Relaxed structures from a DFT study of gaseous SeF; name: selenium monofluoride

They can include metastable forms and fragments. An ion may have rearranged or come apart. Learned potentials proposed many of the starting structures.

The neutral form of SeF (1 F and 1 Se atoms, doublet), relaxed in ωB97X-D3(BJ):
2
pbc="F F F"
Se 0.729 -0.109 -0.463
F -0.729 0.109 0.463

The cation of SeF (1 F and 1 Se atoms, charge +1, triplet), relaxed in ωB97X-D3(BJ):
2
pbc="F F F"
Se 0.684 -0.083 -0.46
F -0.684 0.083 0.46

The anion of SeF (1 F and 1 Se atoms, charge -1, singlet), relaxed in ωB97X-D3(BJ):
2
pbc="F F F"
Se 0.779 -0.133 -0.479
F -0.779 0.133 0.479
